Relaxed point defects in Hf2AlN (P63/mmc)

Each is one defect in a periodic cell, named by the atoms that it adds and removes. Nearby atoms may have rearranged, and its site needn't be the most stable one. Unless it was free, the lattice is the bulk crystal's, which may come from another functional.

One interstitial He atom (Al18HeHf36N18), relaxed in r2SCAN with the lattice free:
73
Lattice="4.7759 8.2722 0 4.7759 -8.2722 0 0 0 -14.2988" pbc="T T T"
Hf 4.778 -4.593 -13.051
Hf 3.187 -1.838 -13.051
Hf 4.777 0.916 -13.051
Hf 7.959 0.916 -13.051
Hf 3.182 3.679 -13.051
Hf 4.773 6.434 -13.051
Hf 6.368 -1.838 -13.002
Hf 1.592 0.919 -13.039
Hf 6.368 3.677 -12.94
He 1.592 0.919 -10.865
Al 4.284 -6.15 -10.726
Al 6.368 -3.73 -10.729
Al 3.333 -3.59 -10.729
Al 1.592 -1.487 -10.726
Al 4.729 -0.892 -10.729
Al 8.006 -0.892 -10.729
Al 6.368 1.666 -10.729
Al 3.676 2.122 -10.726
Al 4.627 4.682 -10.729
Hf 6.368 -1.838 -8.456
Hf 6.368 3.677 -8.517
Hf 4.778 -4.594 -8.405
Hf 3.187 -1.838 -8.405
Hf 1.592 0.919 -8.401
Hf 4.777 0.916 -8.405
Hf 7.959 0.916 -8.405
Hf 3.182 3.679 -8.405
Hf 4.773 6.435 -8.405
N 4.783 -2.753 -7.132
N 7.953 -2.753 -7.132
N 0.011 0.006 -7.132
N 3.173 0.006 -7.132
N 6.368 -0.008 -7.132
N 1.592 2.745 -7.132
N 4.789 2.765 -7.147
N 7.947 2.765 -7.147
N 6.368 5.5 -7.147
Hf 4.774 -6.433 -5.85
Hf 3.173 -3.683 -5.865
Hf 6.368 -3.678 -5.863
Hf 1.592 -0.921 -5.85
Hf 4.774 -0.918 -5.863
Hf 7.962 -0.918 -5.863
Hf 3.186 1.839 -5.85
Hf 6.368 1.85 -5.865
Hf 4.787 4.59 -5.865
Al 4.761 -4.593 -3.578
Al 3.179 -1.852 -3.578
Al 6.368 -1.838 -3.578
Al 1.592 0.919 -3.577
Al 4.785 0.93 -3.578
Al 7.95 0.93 -3.578
Al 3.198 3.679 -3.578
Al 6.368 3.677 -3.578
Al 4.781 6.42 -3.578
Hf 4.774 -6.433 -1.305
Hf 3.174 -3.683 -1.292
Hf 6.368 -3.679 -1.295
Hf 1.592 -0.922 -1.305
Hf 4.774 -0.918 -1.295
Hf 7.962 -0.918 -1.295
Hf 3.186 1.84 -1.305
Hf 6.368 1.85 -1.292
Hf 4.786 4.59 -1.292
N 4.783 -2.753 -0.026
N 7.952 -2.753 -0.026
N 0.014 0.008 -0.026
N 3.17 0.008 -0.026
N 6.368 -0.009 -0.026
N 1.592 2.741 -0.026
N 4.788 2.764 -0.01
N 7.948 2.764 -0.01
N 6.368 5.501 -0.01

One interstitial B atom (Al18BHf36N18), relaxed in r2SCAN with the lattice free:
73
Lattice="4.7762 8.2726 0 4.7762 -8.2726 0 0 0 -14.1993" pbc="T T T"
N 4.77 -8.252 -14.193
N 6.345 -5.523 -14.193
N 1.588 -2.742 -14.193
N 4.739 -2.742 -14.193
N 6.334 0.02 -14.193
N 4.758 2.749 -14.193
N 7.94 2.767 -14.19
N 3.164 0.009 -14.14
Hf 6.36 -1.836 -12.978
Hf 3.164 3.699 -12.978
Hf 4.744 6.437 -12.978
Hf 4.764 -4.582 -12.93
Hf 7.94 0.919 -12.93
Hf 6.34 3.69 -12.93
Hf 3.164 -1.795 -12.794
Hf 1.602 0.911 -12.794
Hf 4.726 0.911 -12.794
Al 4.636 -6.356 -10.653
Al 3.164 -3.806 -10.653
Al 6.368 -3.656 -10.653
Al 1.278 -1.079 -10.653
Al 5.049 -1.079 -10.653
Al 7.94 -0.933 -10.653
B 3.164 0.009 -10.653
Al 6.468 1.917 -10.653
Al 3.164 2.186 -10.653
Al 4.736 4.616 -10.653
Hf 3.164 -1.795 -8.512
Hf 1.602 0.911 -8.512
Hf 4.726 0.911 -8.512
Hf 4.764 -4.582 -8.375
Hf 7.94 0.919 -8.375
Hf 6.34 3.69 -8.375
Hf 6.36 -1.836 -8.327
Hf 3.164 3.699 -8.327
Hf 4.744 6.437 -8.327
N 3.164 0.009 -7.166
N 4.77 -8.252 -7.112
N 6.345 -5.523 -7.112
N 1.588 -2.742 -7.112
N 4.739 -2.742 -7.112
N 7.94 -2.748 -7.058
N 6.334 0.02 -7.112
N 4.758 2.749 -7.112
N 7.94 2.767 -7.115
Hf 1.586 -0.902 -5.858
Hf 4.742 -0.902 -5.858
Hf 3.164 1.831 -5.858
Hf 4.759 -6.427 -5.839
Hf 3.164 -3.664 -5.839
Hf 6.342 -3.671 -5.802
Hf 7.94 -0.903 -5.802
Hf 6.345 1.846 -5.838
Hf 4.762 4.602 -5.802
Al 4.74 -4.596 -3.553
Al 3.164 -1.798 -3.553
Al 6.305 -1.804 -3.553
Al 1.598 0.913 -3.553
Al 4.729 0.913 -3.553
Al 7.94 0.947 -3.553
Al 3.164 3.636 -3.553
Al 6.364 3.676 -3.553
Al 4.799 6.468 -3.553
Hf 4.759 -6.427 -1.268
Hf 3.164 -3.664 -1.268
Hf 6.342 -3.671 -1.304
Hf 7.94 -0.903 -1.304
Hf 6.345 1.846 -1.268
Hf 4.762 4.602 -1.304
Hf 1.586 -0.902 -1.248
Hf 4.742 -0.902 -1.248
Hf 3.164 1.831 -1.248
N 7.94 -2.748 -0.048

One interstitial Zn atom (Al18Hf36N18Zn), relaxed in r2SCAN with the lattice free:
73
Lattice="4.7857 8.2887 0 4.7858 -8.2888 0 0 0 -14.2669" pbc="T T T"
N 3.17 0.009 -14.261
Hf 6.391 -1.843 -13.076
Hf 3.163 3.724 -13.075
Hf 4.742 6.435 -13.076
Hf 4.781 -4.596 -12.99
Hf 7.948 0.917 -12.99
Hf 6.353 3.707 -12.99
Hf 3.183 -1.824 -12.937
Hf 1.577 0.915 -12.937
Hf 4.752 0.936 -12.937
Al 4.677 -6.413 -10.707
Al 3.194 -3.763 -10.707
Al 6.349 -3.576 -10.707
Al 1.261 -1.336 -10.707
Al 5.29 -0.971 -10.707
Al 8.047 -0.951 -10.707
Zn 3.17 0.009 -10.707
Al 6.426 1.915 -10.707
Al 2.957 2.335 -10.707
Al 4.686 4.553 -10.707
Hf 3.183 -1.824 -8.478
Hf 1.577 0.915 -8.478
Hf 4.752 0.936 -8.478
Hf 4.781 -4.596 -8.425
Hf 7.948 0.917 -8.425
Hf 6.353 3.707 -8.425
Hf 6.391 -1.843 -8.339
Hf 3.163 3.724 -8.34
Hf 4.742 6.435 -8.339
N 3.17 0.009 -7.154
N 6.354 -5.531 -7.128
N 1.591 -2.752 -7.128
N 4.76 -2.755 -7.132
N 7.956 -2.754 -7.06
N 6.351 0.022 -7.128
N 9.553 0.015 -7.132
N 4.769 2.768 -7.132
N 7.956 2.772 -7.149
Hf 4.766 -6.441 -5.867
Hf 3.173 -3.673 -5.867
Hf 1.585 -0.907 -5.865
Hf 4.756 -0.906 -5.865
Hf 3.17 1.84 -5.866
Hf 6.358 1.853 -5.867
Hf 6.351 -3.682 -5.82
Hf 7.955 -0.9 -5.82
Hf 4.776 4.609 -5.82
Al 4.743 -4.612 -3.574
Al 3.168 -1.821 -3.574
Al 6.33 -1.818 -3.574
Al 1.586 0.927 -3.574
Al 4.757 0.922 -3.574
Al 7.954 0.958 -3.574
Al 3.173 3.659 -3.574
Al 6.386 3.681 -3.574
Al 4.793 6.475 -3.574
Hf 4.766 -6.441 -1.281
Hf 3.173 -3.673 -1.281
Hf 6.351 -3.682 -1.329
Hf 1.585 -0.907 -1.283
Hf 4.756 -0.906 -1.283
Hf 7.955 -0.9 -1.328
Hf 3.17 1.84 -1.282
Hf 6.358 1.853 -1.281
Hf 4.776 4.609 -1.328
N 7.956 -2.754 -0.088
N 6.354 -5.531 -0.02
N 1.591 -2.752 -0.02
N 4.76 -2.755 -0.016
N 6.351 0.022 -0.02
N 9.553 0.015 -0.017
N 4.769 2.768 -0.016
N 7.956 2.772 0.001

One interstitial C atom (Al18CHf36N18), relaxed in r2SCAN with the lattice free:
73
Lattice="4.7827 8.2839 0 4.7827 -8.2839 0 0 0 -14.2568" pbc="T T T"
N 3.193 -0.005 -14.252
N 1.596 2.762 -14.252
N 4.781 8.279 -14.252
Hf 4.778 -4.59 -13.007
Hf 3.2 -1.858 -13.007
Hf 6.379 -1.844 -13.008
Hf 4.801 0.915 -13.007
Hf 7.956 0.915 -13.007
Hf 3.197 3.694 -13.007
Hf 6.379 3.678 -12.992
Hf 4.774 6.426 -13.007
Hf 1.596 0.917 -12.843
Al 4.623 -6.353 -10.696
Al 3.188 -3.686 -10.696
Al 6.379 -3.645 -10.696
Al 1.596 -1.111 -10.696
Al 4.819 -0.944 -10.696
Al 7.938 -0.944 -10.696
C 1.596 0.917 -10.696
Al 6.379 1.839 -10.696
Al 3.352 1.931 -10.696
Al 4.786 4.598 -10.696
Hf 1.596 0.917 -8.549
Hf 4.778 -4.59 -8.385
Hf 3.2 -1.858 -8.385
Hf 6.379 -1.844 -8.383
Hf 4.801 0.915 -8.385
Hf 7.956 0.915 -8.385
Hf 3.197 3.694 -8.385
Hf 6.379 3.678 -8.399
Hf 4.774 6.426 -8.385
N 4.787 -2.763 -7.103
N 3.193 -0.005 -7.139
N 6.379 -0.006 -7.103
N 1.596 2.762 -7.139
N 4.786 2.759 -7.112
N 7.971 2.759 -7.112
N 3.188 5.521 -7.103
N 6.379 5.517 -7.112
N 4.781 8.279 -7.139
Hf 4.794 -6.452 -5.871
Hf 1.596 -0.913 -5.871
Hf 3.18 1.832 -5.871
Hf 3.185 -3.688 -5.827
Hf 6.379 -3.686 -5.831
Hf 4.784 -0.923 -5.831
Hf 7.974 -0.923 -5.831
Hf 6.379 1.843 -5.827
Hf 4.789 4.596 -5.827
Al 4.793 -4.643 -3.567
Al 3.163 -1.818 -3.567
Al 6.379 -1.844 -3.567
Al 1.596 0.917 -3.567
Al 4.748 0.928 -3.567
Al 8.009 0.928 -3.567
Al 3.181 3.641 -3.567
Al 6.379 3.678 -3.567
Al 4.812 6.466 -3.567
Hf 4.794 -6.452 -1.263
Hf 3.185 -3.688 -1.308
Hf 6.379 -3.686 -1.304
Hf 1.596 -0.913 -1.263
Hf 4.784 -0.923 -1.304
Hf 7.974 -0.923 -1.304
Hf 3.18 1.832 -1.263
Hf 6.379 1.843 -1.308
Hf 4.789 4.596 -1.308
N 4.787 -2.763 -0.032
N 6.379 -0.006 -0.032
N 4.786 2.759 -0.023
N 7.971 2.759 -0.023
N 3.188 5.521 -0.032
N 6.379 5.517 -0.023

One interstitial Li atom (Al18Hf36LiN18), relaxed in r2SCAN with the lattice free:
73
Lattice="4.786 8.2895 0 4.786 -8.2895 0 0 0 -14.2517" pbc="T T T"
N 3.199 -5.528 -14.239
N 6.376 -5.528 -14.239
N 1.6 -2.758 -14.239
N 7.975 -2.758 -14.239
N 3.188 -0.007 -14.239
N 6.387 -0.007 -14.239
N 4.788 2.762 -14.177
Hf 4.788 -4.61 -12.973
Hf 3.189 -1.841 -12.973
Hf 6.386 -1.841 -12.973
Hf 1.59 0.916 -12.973
Hf 7.985 0.916 -12.973
Hf 4.788 6.454 -12.973
Hf 4.788 0.91 -12.933
Hf 3.183 3.688 -12.933
Hf 6.392 3.688 -12.933
Al 4.788 -6.453 -10.684
Al 3.209 -3.676 -10.684
Al 6.367 -3.676 -10.684
Al 1.593 -0.92 -10.684
Al 4.788 -0.941 -10.684
Al 7.982 -0.92 -10.684
Al 3.173 1.83 -10.684
Al 6.402 1.83 -10.684
Al 4.788 4.626 -10.684
Hf 4.788 -4.61 -8.395
Hf 3.189 -1.841 -8.395
Hf 6.386 -1.841 -8.395
Hf 1.59 0.916 -8.394
Hf 4.788 0.91 -8.435
Hf 7.985 0.916 -8.394
Hf 3.183 3.688 -8.435
Hf 6.392 3.688 -8.435
Hf 4.788 6.454 -8.394
N 4.788 2.762 -7.191
N 3.199 -5.528 -7.128
N 6.376 -5.528 -7.128
N 1.6 -2.758 -7.128
N 4.788 -2.764 -7.114
N 7.975 -2.758 -7.128
N 0.002 -0.001 -7.108
N 3.188 -0.007 -7.128
N 6.387 -0.007 -7.128
Hf 3.22 1.857 -5.906
Hf 6.355 1.857 -5.906
Hf 4.788 4.572 -5.906
Hf 4.788 -6.45 -5.802
Hf 3.183 -3.69 -5.836
Hf 6.392 -3.69 -5.836
Hf 1.596 -0.922 -5.802
Hf 4.788 -0.912 -5.836
Hf 7.979 -0.922 -5.802
Al 4.788 -4.568 -3.558
Al 3.226 -1.863 -3.558
Al 6.349 -1.863 -3.558
Li 0.002 -0.001 -3.558
Al 4.788 0.955 -3.558
Al 1.951 1.124 -3.558
Al 7.624 1.124 -3.558
Al 3.222 3.666 -3.558
Al 6.353 3.666 -3.558
Al 4.788 6.037 -3.558
Hf 4.788 -6.45 -1.314
Hf 3.183 -3.69 -1.28
Hf 6.392 -3.69 -1.28
Hf 1.596 -0.922 -1.314
Hf 4.788 -0.912 -1.28
Hf 7.979 -0.922 -1.314
Hf 3.22 1.857 -1.21
Hf 6.355 1.857 -1.21
Hf 4.788 4.572 -1.21
N 4.788 -2.764 -0.002
N 0.002 -0.001 -0.008

One interstitial O atom (Al18Hf36N18O), relaxed in r2SCAN with the lattice free:
73
Lattice="4.7775 8.275 0 4.7776 -8.275 0 0 0 -14.2442" pbc="T T T"
Hf 4.779 -4.594 -12.985
Hf 3.19 -1.829 -12.972
Hf 6.369 -1.829 -12.972
Hf 1.59 0.93 -12.985
Hf 4.779 0.924 -12.972
Hf 7.968 0.93 -12.985
Hf 3.187 3.686 -12.979
Hf 6.372 3.686 -12.979
Hf 4.779 6.444 -12.979
Al 4.779 -6.428 -10.699
Al 3.191 -3.678 -10.699
Al 6.368 -3.678 -10.699
Al 1.589 -0.904 -10.699
Al 4.779 -0.911 -10.699
Al 7.969 -0.904 -10.699
Al 3.178 1.847 -10.699
Al 6.381 1.847 -10.699
Al 4.779 4.605 -10.699
Hf 4.779 -4.594 -8.412
Hf 3.19 -1.829 -8.425
Hf 6.368 -1.829 -8.425
Hf 1.59 0.93 -8.412
Hf 4.779 0.924 -8.425
Hf 7.968 0.93 -8.412
Hf 3.187 3.686 -8.419
Hf 6.372 3.686 -8.419
Hf 4.779 6.444 -8.419
N 4.779 -8.254 -7.138
N 3.198 -5.515 -7.138
N 6.361 -5.515 -7.138
N 1.589 -2.753 -7.141
N 4.779 -2.749 -7.145
N 3.188 0.007 -7.145
N 6.37 0.007 -7.145
N 4.779 2.772 -7.141
N 3.191 5.522 -7.141
Hf 3.188 -3.669 -5.87
Hf 6.371 -3.669 -5.87
Hf 1.596 -0.911 -5.87
Hf 7.963 -0.911 -5.87
Hf 3.187 1.845 -5.87
Hf 6.371 1.845 -5.87
Hf 4.779 -6.428 -5.789
Hf 4.779 -0.911 -5.847
Hf 4.779 4.605 -5.85
O 4.779 -6.428 -3.576
Al 4.779 -4.457 -3.576
Al 3.177 -1.837 -3.576
Al 6.381 -1.837 -3.576
Al 1.709 0.861 -3.576
Al 4.779 0.939 -3.576
Al 7.849 0.861 -3.576
Al 3.157 3.668 -3.576
Al 6.402 3.668 -3.576
Al 4.779 6.479 -3.576
Hf 4.779 -6.428 -1.364
Hf 3.188 -3.669 -1.283
Hf 6.371 -3.669 -1.283
Hf 1.595 -0.911 -1.283
Hf 4.779 -0.911 -1.306
Hf 7.963 -0.911 -1.283
Hf 3.187 1.845 -1.283
Hf 6.371 1.845 -1.283
Hf 4.779 4.605 -1.303
N 4.779 -8.254 -0.015
N 3.198 -5.515 -0.015
N 6.361 -5.515 -0.015
N 1.589 -2.753 -0.012
N 4.779 -2.749 -0.008
N 3.188 0.007 -0.008
N 6.37 0.007 -0.008
N 4.779 2.772 -0.012
N 3.191 5.522 -0.012

One interstitial F atom (Al18FHf36N18), relaxed in r2SCAN with the lattice free:
73
Lattice="4.7797 8.2788 0 4.7797 -8.2788 0 0 0 -14.2602" pbc="T T T"
N 4.781 -2.765 -14.258
N 3.195 -0.016 -14.258
N 6.368 -0.016 -14.258
N 4.781 2.756 -14.252
N 3.196 5.502 -14.252
N 6.367 5.502 -14.252
Hf 4.781 -4.615 -12.983
Hf 3.196 -1.848 -12.978
Hf 6.367 -1.848 -12.978
Hf 1.592 0.909 -12.983
Hf 4.781 0.898 -12.978
Hf 7.97 0.909 -12.983
Hf 3.187 3.666 -12.984
Hf 6.376 3.666 -12.984
Hf 4.781 6.428 -12.984
Al 4.781 -6.452 -10.702
Al 3.195 -3.692 -10.702
Al 6.367 -3.692 -10.702
Al 1.598 -0.926 -10.702
Al 4.781 -0.932 -10.702
Al 7.964 -0.926 -10.702
Al 3.184 1.821 -10.702
Al 6.378 1.821 -10.702
Al 4.781 4.587 -10.702
Hf 4.781 -4.615 -8.422
Hf 3.196 -1.848 -8.427
Hf 6.367 -1.848 -8.427
Hf 1.592 0.909 -8.422
Hf 4.781 0.898 -8.427
Hf 7.97 0.909 -8.422
Hf 3.187 3.666 -8.421
Hf 6.376 3.666 -8.421
Hf 4.781 6.428 -8.421
N 4.781 2.756 -7.152
N 3.196 5.502 -7.152
N 6.367 5.502 -7.152
N 4.781 -8.272 -7.142
N 3.205 -5.541 -7.142
N 6.358 -5.541 -7.142
N 4.781 -2.765 -7.147
N 3.195 -0.016 -7.147
N 6.368 -0.016 -7.147
Hf 3.186 -3.689 -5.882
Hf 6.377 -3.689 -5.882
Hf 1.596 -0.936 -5.882
Hf 7.966 -0.936 -5.882
Hf 3.192 1.828 -5.882
Hf 6.371 1.828 -5.882
Hf 4.781 -6.452 -5.815
Hf 4.781 -0.932 -5.813
Hf 4.781 4.587 -5.842
F 4.781 -6.452 -3.572
Al 4.781 -4.205 -3.572
Al 3.118 -1.893 -3.572
Al 6.444 -1.893 -3.572
Al 1.947 0.704 -3.572
Al 7.615 0.704 -3.572
Al 4.781 0.988 -3.572
Al 3.152 3.646 -3.572
Al 6.411 3.646 -3.572
Al 4.781 6.468 -3.572
Hf 4.781 -6.452 -1.33
Hf 3.186 -3.689 -1.262
Hf 6.377 -3.689 -1.262
Hf 1.596 -0.936 -1.262
Hf 4.781 -0.932 -1.332
Hf 7.966 -0.936 -1.262
Hf 3.192 1.828 -1.262
Hf 6.371 1.828 -1.262
Hf 4.781 4.587 -1.302
N 4.781 -8.272 -0.003
N 3.205 -5.541 -0.003
N 6.358 -5.541 -0.003

One interstitial S atom (Al18Hf36N18S), relaxed in r2SCAN with the lattice free:
73
Lattice="4.7854 8.2886 0 4.7854 -8.2886 0 0 0 -14.3494" pbc="T T T"
N 4.787 -2.766 -14.316
N 3.2 -0.017 -14.316
N 6.374 -0.017 -14.316
N 1.601 2.753 -14.313
N 4.787 2.758 -14.308
N 7.973 2.753 -14.313
N 3.198 5.509 -14.308
N 6.376 5.509 -14.308
N 4.787 8.271 -14.313
Hf 4.787 -4.616 -13.041
Hf 3.204 -1.848 -13.036
Hf 6.37 -1.848 -13.036
Hf 1.598 0.908 -13.041
Hf 4.787 0.895 -13.036
Hf 7.976 0.908 -13.041
Hf 3.191 3.671 -13.034
Hf 6.382 3.671 -13.034
Hf 4.787 6.434 -13.034
Al 4.787 -6.459 -10.761
Al 3.197 -3.694 -10.761
Al 6.377 -3.694 -10.761
Al 1.602 -0.93 -10.761
Al 4.787 -0.934 -10.761
Al 7.972 -0.93 -10.761
Al 3.191 1.823 -10.761
Al 6.383 1.823 -10.761
Al 4.787 4.592 -10.761
Hf 4.787 -4.616 -8.481
Hf 3.204 -1.848 -8.486
Hf 6.37 -1.848 -8.486
Hf 1.598 0.908 -8.481
Hf 4.787 0.895 -8.486
Hf 7.976 0.908 -8.481
Hf 3.191 3.671 -8.488
Hf 6.382 3.671 -8.488
Hf 4.787 6.434 -8.488
N 4.787 -2.766 -7.206
N 3.2 -0.017 -7.206
N 6.374 -0.017 -7.206
N 1.601 2.753 -7.209
N 4.787 2.758 -7.214
N 7.973 2.753 -7.209
N 3.198 5.509 -7.214
N 6.376 5.509 -7.214
N 4.787 8.271 -7.209
Hf 4.787 -6.459 -5.932
Hf 3.182 -3.681 -5.937
Hf 6.392 -3.681 -5.937
Hf 1.605 -0.95 -5.937
Hf 7.969 -0.95 -5.937
Hf 4.787 -0.934 -5.855
Hf 3.211 1.83 -5.937
Hf 6.363 1.83 -5.937
Hf 4.787 4.592 -5.909
S 4.787 -6.459 -3.587
Al 4.787 -4.118 -3.587
Al 3.119 -1.897 -3.587
Al 6.455 -1.897 -3.587
Al 2.029 0.659 -3.587
Al 7.545 0.659 -3.587
Al 4.787 0.993 -3.587
Al 3.22 3.688 -3.587
Al 6.354 3.688 -3.587
Al 4.787 6.401 -3.587
Hf 4.787 -0.934 -1.318
Hf 4.787 4.592 -1.264
Hf 4.787 -6.459 -1.241
Hf 3.182 -3.681 -1.236
Hf 6.392 -3.681 -1.236
Hf 1.605 -0.95 -1.236
Hf 7.969 -0.95 -1.236
Hf 3.211 1.83 -1.236
Hf 6.363 1.83 -1.236
